Relaxed structures from a DFT study of CHCHCHC adsorbed on Si-terminated HfSi(210) (axes b < c < a)

They can include metastable forms and reference structures, such as a clean host or a free molecule. Learned potentials proposed many of the starting structures, and made any amorphous part.

A slab (C4H3Hf24Si24), relaxed in rev-vdW-DF2 with the first 20 atoms held:
55
Lattice="11.48 0 0 -4.7718 9.3161 0 0 0 22.5" pbc="T T F"
Si 0.788 1.233 6
Si 4.815 4.577 6
Si -1.598 5.891 6
Si 2.429 9.235 6
Hf 9.566 1.217 6.156
Hf 3.223 2.393 6.156
Hf 7.18 5.875 6.156
Hf 0.837 7.051 6.156
Hf 6.514 2.595 6.669
Hf 0.172 3.771 6.669
Hf 4.129 7.253 6.669
Hf -2.214 8.428 6.669
Si 4.923 0.411 6.825
Si 8.95 3.754 6.825
Si 2.537 5.069 6.825
Si 6.564 8.412 6.825
Si 2.329 3.303 8.543
Si 7.395 4.618 8.543
Si -0.057 7.961 8.543
Si 5.009 9.276 8.543
Hf 0.752 1.094 8.732
Hf 4.684 4.631 8.732
Hf 2.3 9.285 8.748
Hf -1.654 5.763 8.764
Hf 4.019 1.333 9.229
Hf 1.637 5.988 9.242
Hf 6.792 7.15 9.239
Hf 9.167 2.497 9.316
Si 0.068 3.745 9.345
Si 4.047 7.195 9.333
Si -2.309 8.409 9.348
Si 6.441 2.534 9.386
Si -0.096 2.067 11.25
Hf 2.226 3.346 11.178
Si 4.859 3.324 11.226
Hf -0.16 8.004 11.187
Hf 7.298 4.518 11.27
Si -2.547 6.726 11.343
Si 2.529 7.955 11.294
Hf 4.979 9.166 11.257
Hf 1.606 0.076 11.627
Hf -0.762 4.756 11.613
Hf 4.336 5.915 11.585
Hf 6.722 1.295 11.725
Si 3.974 1.209 12.076
Si 1.611 5.845 12.066
Si 6.646 7.197 12.056
Si 9.112 2.712 12.24
C 8.83 0.965 12.896
C 7.328 3.194 13.133
H 6.857 4.175 13.412
C 7.818 0.952 13.889
C 7.053 2.143 14.048
H 7.574 0.055 14.467
H 6.291 2.247 14.826

A slab (C4H3Hf24Si24), relaxed in rev-vdW-DF2 with the first 20 atoms held:
55
Lattice="11.48 0 0 -4.7718 9.3161 0 0 0 22.5" pbc="T T F"
Si 0.788 1.233 6
Si 4.815 4.577 6
Si -1.598 5.891 6
Si 2.429 9.235 6
Hf 9.566 1.217 6.156
Hf 3.223 2.393 6.156
Hf 7.18 5.875 6.156
Hf 0.837 7.051 6.156
Hf 6.514 2.595 6.669
Hf 0.172 3.771 6.669
Hf 4.129 7.253 6.669
Hf -2.214 8.428 6.669
Si 4.923 0.411 6.825
Si 8.95 3.754 6.825
Si 2.537 5.069 6.825
Si 6.564 8.412 6.825
Si 2.329 3.303 8.543
Si 7.395 4.618 8.543
Si -0.057 7.961 8.543
Si 5.009 9.276 8.543
Hf 0.733 1.105 8.745
Hf 4.681 4.622 8.747
Hf -1.635 5.751 8.74
Hf 2.303 9.287 8.732
Hf 4.022 1.333 9.241
Hf 9.168 2.487 9.238
Hf 1.642 5.992 9.235
Si 6.435 2.533 9.346
Si 0.072 3.748 9.343
Hf 6.807 7.164 9.345
Si -2.303 8.416 9.343
Si 4.067 7.199 9.373
Hf 2.221 3.332 11.182
Hf 7.372 4.51 11.183
Si -2.471 6.692 11.202
Hf -0.158 7.998 11.172
Si 2.478 7.973 11.229
Si -0.16 2.075 11.308
Si 4.936 3.304 11.349
Hf 4.959 9.139 11.305
Hf 6.723 1.234 11.597
Hf -0.8 4.715 11.622
Hf 1.56 0.041 11.671
Hf 4.318 5.93 11.674
Si 9.016 2.549 12.033
Si 3.975 1.19 12.055
Si 1.576 5.847 12.06
Si 6.746 6.972 12.272
C 4.884 7.505 12.929
C -3.995 8.216 13.52
C 5.095 8.632 13.765
H -3.053 8.089 14.07
C 6.431 8.981 14.083
H 4.269 9.112 14.302
H -0.083 0.432 14.842

A slab (C4H3Hf24Si24), relaxed in rev-vdW-DF2 with the first 20 atoms held:
55
Lattice="11.48 0 0 -4.7718 9.3161 0 0 0 22.5" pbc="T T F"
Si 0.788 1.233 6
Si 4.815 4.577 6
Si -1.598 5.891 6
Si 2.429 9.235 6
Hf 9.566 1.217 6.156
Hf 3.223 2.393 6.156
Hf 7.18 5.875 6.156
Hf 0.837 7.051 6.156
Hf 6.514 2.595 6.669
Hf 0.172 3.771 6.669
Hf 4.129 7.253 6.669
Hf -2.214 8.428 6.669
Si 4.923 0.411 6.825
Si 8.95 3.754 6.825
Si 2.537 5.069 6.825
Si 6.564 8.412 6.825
Si 2.329 3.303 8.543
Si 7.395 4.618 8.543
Si -0.057 7.961 8.543
Si 5.009 9.276 8.543
Hf 4.684 4.623 8.74
Hf -1.643 5.759 8.736
Hf 2.3 9.294 8.744
Hf 0.734 1.111 8.769
Hf 4.024 1.328 9.242
Hf 9.17 2.505 9.239
Hf 1.641 5.991 9.227
Si 6.436 2.541 9.344
Si 0.074 3.758 9.347
Hf 6.786 7.137 9.29
Si 4.059 7.194 9.387
Si -2.324 8.409 9.35
Hf 2.232 3.338 11.186
Hf 7.322 4.554 11.199
Hf -0.145 7.995 11.182
Si 2.494 7.967 11.238
Si -0.162 2.097 11.346
Si 4.921 3.274 11.293
Si -2.488 6.735 11.27
Hf 4.926 9.198 11.314
Hf 1.626 0.119 11.614
Hf 6.735 1.254 11.601
Hf -0.782 4.755 11.623
Hf 4.367 5.886 11.703
Si 9.008 2.606 12.037
Si 4.003 1.177 12.075
Si 1.601 5.857 12.059
Si 6.713 7.347 12.178
C 4.758 7.9 12.931
C 6.386 5.74 13.127
H 7.16 4.982 13.406
C 4.442 6.942 13.919
C 5.266 5.797 14.015
H 3.581 7.071 14.583
H 5.062 4.994 14.728

A slab (C4H3Hf24Si24), relaxed in rev-vdW-DF2 with the first 20 atoms held:
55
Lattice="11.48 0 0 -4.7718 9.3161 0 0 0 22.5" pbc="T T F"
Si 0.788 1.233 6
Si 4.815 4.577 6
Si -1.598 5.891 6
Si 2.429 9.235 6
Hf 9.566 1.217 6.156
Hf 3.223 2.393 6.156
Hf 7.18 5.875 6.156
Hf 0.837 7.051 6.156
Hf 6.514 2.595 6.669
Hf 0.172 3.771 6.669
Hf 4.129 7.253 6.669
Hf -2.214 8.428 6.669
Si 4.923 0.411 6.825
Si 8.95 3.754 6.825
Si 2.537 5.069 6.825
Si 6.564 8.412 6.825
Si 2.329 3.303 8.543
Si 7.395 4.618 8.543
Si -0.057 7.961 8.543
Si 5.009 9.276 8.543
Hf 0.75 1.102 8.738
Hf -1.653 5.767 8.73
Hf 4.67 4.61 8.769
Hf 2.3 9.253 8.761
Hf 4.034 1.325 9.232
Hf 9.181 2.491 9.227
Hf 6.792 7.149 9.238
Si 6.462 2.505 9.322
Hf 1.643 5.992 9.273
Si -2.315 8.418 9.344
Si 0.087 3.759 9.364
Si 4.071 7.181 9.382
Si -0.166 2.06 11.249
Si 5.021 3.254 11.192
Hf 7.389 4.53 11.168
Hf -0.14 8.014 11.161
Hf 5.006 9.197 11.186
Si -2.563 6.777 11.328
Si 2.62 8.043 11.381
Hf 2.26 3.392 11.463
Hf 1.604 0.113 11.618
Hf 6.759 1.257 11.614
Hf -0.83 4.779 11.614
Hf 4.35 5.865 11.722
Si 4.038 1.164 12.047
Si 1.559 6.002 12.008
Si 9.059 2.548 12.05
Si 6.66 7.232 12.079
C 0.827 4.529 12.949
C 3.77 4.455 13.294
H 4.821 4.262 13.607
C 1.481 3.669 13.846
C 2.884 3.654 14.031
H 0.889 2.94 14.414
H 3.274 2.938 14.764
